Relaxed structures from a DFT study of CH3NH2 adsorbed on Al/Ir-terminated IrAl(110)

They can include metastable forms and reference structures, such as a clean host or a free molecule. Learned potentials proposed many of the starting structures, and made any amorphous part.

A slab (Al32CH5Ir32N), relaxed in rev-vdW-DF2 with the first 32 atoms held:
71
Lattice="10.4141 0 0 -3.4714 9.8185 0 0 0 25" pbc="T T F"
Ir 0.868 1.227 6
Al 3.471 1.227 6
Ir 6.075 1.227 6
Al 8.678 1.227 6
Al 0 3.682 6
Ir 2.603 3.682 6
Al 5.207 3.682 6
Ir 7.81 3.682 6
Ir -0.868 6.136 6
Al 1.736 6.136 6
Ir 4.339 6.136 6
Al 6.943 6.136 6
Al -1.736 8.591 6
Ir 0.868 8.591 6
Al 3.471 8.591 6
Ir 6.075 8.591 6
Al 0 0 8.126
Ir 2.603 0 8.126
Al 5.207 0 8.126
Ir 7.81 0 8.126
Ir -0.868 2.455 8.126
Al 1.736 2.455 8.126
Ir 4.339 2.455 8.126
Al 6.943 2.455 8.126
Al -1.736 4.909 8.126
Ir 0.868 4.909 8.126
Al 3.471 4.909 8.126
Ir 6.075 4.909 8.126
Ir -2.603 7.364 8.126
Al 0 7.364 8.126
Ir 2.603 7.364 8.126
Al 5.207 7.364 8.126
Ir 0.872 1.228 10.195
Ir 6.082 1.223 10.197
Ir 2.601 3.685 10.195
Ir 7.809 3.679 10.197
Ir 4.339 6.132 10.194
Ir -0.907 6.163 10.216
Ir 0.869 8.595 10.196
Ir 6.111 8.566 10.214
Al 3.479 1.236 10.269
Al 8.681 1.222 10.275
Al -0.001 3.687 10.276
Al 5.203 3.672 10.27
Al 1.73 6.136 10.273
Al 6.936 6.125 10.311
Al -1.728 8.601 10.312
Al 3.477 8.592 10.276
Ir 2.64 0.045 12.289
Ir -0.864 2.452 12.28
Ir 4.344 2.453 12.285
Ir 0.865 4.914 12.277
Ir 6.048 4.865 12.293
Ir 2.598 7.361 12.279
Ir 4.358 9.809 12.281
Al 0.018 0.031 12.438
Ir -2.591 7.344 12.424
Al 5.169 7.34 12.427
Al 0.027 7.38 12.445
Al 5.236 0.01 12.539
Al 6.943 2.43 12.542
Al 1.744 2.481 12.537
Al 3.454 4.896 12.541
Al 8.677 4.867 12.456
N 7.626 7.325 14.63
H 7.177 6.421 14.822
H 6.934 8.04 14.882
H -1.12 8.46 15.248
H -0.872 6.692 15.261
C -1.587 7.495 15.485
H -1.856 7.46 16.552

A slab (Al32CH5Ir32N), relaxed in rev-vdW-DF2 with the first 32 atoms held:
71
Lattice="10.4141 0 0 -3.4714 9.8185 0 0 0 25" pbc="T T F"
Ir 0.868 1.227 6
Al 3.471 1.227 6
Ir 6.075 1.227 6
Al 8.678 1.227 6
Al 0 3.682 6
Ir 2.603 3.682 6
Al 5.207 3.682 6
Ir 7.81 3.682 6
Ir -0.868 6.136 6
Al 1.736 6.136 6
Ir 4.339 6.136 6
Al 6.943 6.136 6
Al -1.736 8.591 6
Ir 0.868 8.591 6
Al 3.471 8.591 6
Ir 6.075 8.591 6
Al 0 0 8.126
Ir 2.603 0 8.126
Al 5.207 0 8.126
Ir 7.81 0 8.126
Ir -0.868 2.455 8.126
Al 1.736 2.455 8.126
Ir 4.339 2.455 8.126
Al 6.943 2.455 8.126
Al -1.736 4.909 8.126
Ir 0.868 4.909 8.126
Al 3.471 4.909 8.126
Ir 6.075 4.909 8.126
Ir -2.603 7.364 8.126
Al 0 7.364 8.126
Ir 2.603 7.364 8.126
Al 5.207 7.364 8.126
Ir 0.864 1.225 10.196
Ir 6.071 1.229 10.195
Ir 2.565 3.71 10.216
Ir 7.811 3.677 10.195
Ir -0.832 6.111 10.214
Ir 4.341 6.139 10.197
Ir 0.872 8.593 10.194
Ir 6.081 8.586 10.197
Al 3.47 1.234 10.273
Al 8.673 1.217 10.269
Al -0.007 3.672 10.313
Al 5.202 3.681 10.276
Al 1.744 6.146 10.311
Al 6.949 6.136 10.275
Al -1.735 8.586 10.276
Al 3.479 8.598 10.27
Ir 2.604 0.006 12.279
Ir 9.516 2.406 12.289
Ir 4.334 2.456 12.277
Ir 6.079 4.906 12.28
Ir -2.589 7.35 12.281
Ir 2.635 7.404 12.293
Ir 4.342 9.815 12.285
Al 1.729 2.425 12.446
Ir 0.89 4.904 12.424
Al 8.654 4.882 12.439
Al 0.01 7.408 12.426
Al 5.214 0.021 12.541
Al 6.921 2.438 12.537
Al 3.51 4.925 12.456
Al 5.23 7.372 12.542
Al 6.943 9.788 12.539
N 0.844 5.102 14.63
H 1.547 5.827 14.819
H -0.06 5.517 14.88
H 0.331 3.153 15.253
H 2.08 3.51 15.265
C 1.084 3.916 15.488
H 1.028 4.185 16.554

A slab (Al32CH5Ir32N), relaxed in rev-vdW-DF2 with the first 32 atoms held:
71
Lattice="10.4141 0 0 -3.4714 9.8185 0 0 0 25" pbc="T T F"
Ir 0.868 1.227 6
Al 3.471 1.227 6
Ir 6.075 1.227 6
Al 8.678 1.227 6
Al 0 3.682 6
Ir 2.603 3.682 6
Al 5.207 3.682 6
Ir 7.81 3.682 6
Ir -0.868 6.136 6
Al 1.736 6.136 6
Ir 4.339 6.136 6
Al 6.943 6.136 6
Al -1.736 8.591 6
Ir 0.868 8.591 6
Al 3.471 8.591 6
Ir 6.075 8.591 6
Al 0 0 8.126
Ir 2.603 0 8.126
Al 5.207 0 8.126
Ir 7.81 0 8.126
Ir -0.868 2.455 8.126
Al 1.736 2.455 8.126
Ir 4.339 2.455 8.126
Al 6.943 2.455 8.126
Al -1.736 4.909 8.126
Ir 0.868 4.909 8.126
Al 3.471 4.909 8.126
Ir 6.075 4.909 8.126
Ir -2.603 7.364 8.126
Al 0 7.364 8.126
Ir 2.603 7.364 8.126
Al 5.207 7.364 8.126
Ir 0.869 1.226 10.195
Ir 6.073 1.225 10.2
Ir 2.604 3.68 10.195
Ir 7.811 3.683 10.195
Ir -0.869 6.134 10.198
Ir 4.338 6.138 10.195
Ir 0.869 8.593 10.201
Ir 6.073 8.591 10.195
Al 3.471 1.227 10.278
Al 8.678 1.228 10.271
Al -0.007 3.687 10.282
Al 5.208 3.681 10.272
Al 1.735 6.138 10.272
Al 6.95 6.132 10.281
Al -1.734 8.591 10.272
Al 3.472 8.591 10.278
Ir 2.599 0 12.279
Ir 7.816 0.002 12.278
Ir 4.339 2.459 12.279
Ir 9.536 2.459 12.274
Ir 0.863 4.918 12.274
Ir 6.084 4.902 12.274
Ir -2.593 7.361 12.275
Ir 2.605 7.36 12.279
Al 5.208 0.001 12.514
Al 1.732 2.459 12.501
Al 6.946 2.46 12.494
Al 3.471 4.909 12.513
Al -0.003 7.36 12.497
Al 5.212 7.362 12.501
Al -3.471 9.817 12.514
Al 8.671 4.897 12.824
N -1.644 5.023 14.894
H -0.64 4.982 15.112
H -1.956 5.979 15.111
H 8.376 3.027 15.443
H 6.954 4.101 15.434
C 8.017 4.033 15.702
H 8.143 4.207 16.779

A slab (Al32CH5Ir32N), relaxed in rev-vdW-DF2 with the first 32 atoms held:
71
Lattice="10.4141 0 0 -3.4714 9.8185 0 0 0 25" pbc="T T F"
Ir 0.868 1.227 6
Al 3.471 1.227 6
Ir 6.075 1.227 6
Al 8.678 1.227 6
Al 0 3.682 6
Ir 2.603 3.682 6
Al 5.207 3.682 6
Ir 7.81 3.682 6
Ir -0.868 6.136 6
Al 1.736 6.136 6
Ir 4.339 6.136 6
Al 6.943 6.136 6
Al -1.736 8.591 6
Ir 0.868 8.591 6
Al 3.471 8.591 6
Ir 6.075 8.591 6
Al 0 0 8.126
Ir 2.603 0 8.126
Al 5.207 0 8.126
Ir 7.81 0 8.126
Ir -0.868 2.455 8.126
Al 1.736 2.455 8.126
Ir 4.339 2.455 8.126
Al 6.943 2.455 8.126
Al -1.736 4.909 8.126
Ir 0.868 4.909 8.126
Al 3.471 4.909 8.126
Ir 6.075 4.909 8.126
Ir -2.603 7.364 8.126
Al 0 7.364 8.126
Ir 2.603 7.364 8.126
Al 5.207 7.364 8.126
Ir 0.869 1.226 10.195
Ir 6.073 1.225 10.2
Ir 2.604 3.68 10.195
Ir 7.812 3.683 10.196
Ir -0.869 6.134 10.198
Ir 4.338 6.138 10.195
Ir 0.869 8.593 10.201
Ir 6.073 8.591 10.195
Al 3.471 1.228 10.278
Al 8.678 1.228 10.271
Al -0.007 3.687 10.281
Al 5.208 3.681 10.272
Al 1.735 6.138 10.272
Al 6.95 6.132 10.282
Al -1.734 8.591 10.272
Al 3.472 8.591 10.278
Ir 2.599 0 12.279
Ir 7.816 0.002 12.278
Ir 4.339 2.46 12.279
Ir 9.537 2.46 12.274
Ir 0.862 4.918 12.275
Ir 6.083 4.901 12.274
Ir -2.594 7.361 12.275
Ir 2.605 7.36 12.279
Al 0 0 12.513
Al 5.208 0.001 12.514
Al 1.732 2.459 12.501
Al 6.947 2.46 12.494
Al 3.471 4.909 12.513
Al -0.003 7.36 12.497
Al 5.212 7.362 12.501
Al 8.671 4.898 12.823
N -1.652 5.03 14.893
H -0.646 5.042 15.108
H -2.014 5.968 15.112
H 8.472 3.014 15.432
H 6.999 4.016 15.445
C 8.067 3.999 15.701
H 8.195 4.173 16.779

A slab (Al32CH5Ir32N), relaxed in rev-vdW-DF2 with the first 32 atoms held:
71
Lattice="10.4141 0 0 -3.4714 9.8185 0 0 0 25" pbc="T T F"
Ir 0.868 1.227 6
Al 3.471 1.227 6
Ir 6.075 1.227 6
Al 8.678 1.227 6
Al 0 3.682 6
Ir 2.603 3.682 6
Al 5.207 3.682 6
Ir 7.81 3.682 6
Ir -0.868 6.136 6
Al 1.736 6.136 6
Ir 4.339 6.136 6
Al 6.943 6.136 6
Al -1.736 8.591 6
Ir 0.868 8.591 6
Al 3.471 8.591 6
Ir 6.075 8.591 6
Al 0 0 8.126
Ir 2.603 0 8.126
Al 5.207 0 8.126
Ir 7.81 0 8.126
Ir -0.868 2.455 8.126
Al 1.736 2.455 8.126
Ir 4.339 2.455 8.126
Al 6.943 2.455 8.126
Al -1.736 4.909 8.126
Ir 0.868 4.909 8.126
Al 3.471 4.909 8.126
Ir 6.075 4.909 8.126
Ir -2.603 7.364 8.126
Al 0 7.364 8.126
Ir 2.603 7.364 8.126
Al 5.207 7.364 8.126
Ir 0.872 1.225 10.195
Ir 6.078 1.229 10.196
Ir 2.599 3.68 10.194
Ir 7.804 3.687 10.197
Ir -0.87 6.134 10.197
Ir 4.304 6.162 10.214
Ir 0.906 8.563 10.216
Ir 6.075 8.596 10.195
Al 3.473 1.221 10.274
Al 8.684 1.238 10.27
Al -0.007 3.674 10.27
Al 5.207 3.687 10.276
Al 1.727 6.127 10.311
Al 6.937 6.136 10.276
Al -1.73 8.592 10.275
Al 3.478 8.601 10.312
Ir 7.841 0.049 12.289
Ir 4.34 2.449 12.279
Ir -0.87 2.459 12.285
Ir 0.836 4.868 12.293
Ir 6.06 4.923 12.281
Ir 7.807 7.367 12.28
Ir -0.862 9.816 12.278
Al 5.214 0.03 12.446
Al 3.461 4.865 12.427
Ir 2.581 7.369 12.423
Al 5.232 7.391 12.438
Al 0.022 0.017 12.537
Al 1.73 2.433 12.541
Al 6.944 2.485 12.539
Al 8.655 4.902 12.542
Al -0.038 7.347 12.456
N 2.629 7.177 14.63
H 1.942 6.437 14.82
H 3.542 6.783 14.884
H 3.097 9.138 15.249
H 1.356 8.743 15.252
C 2.359 8.36 15.483
H 2.414 8.097 16.55
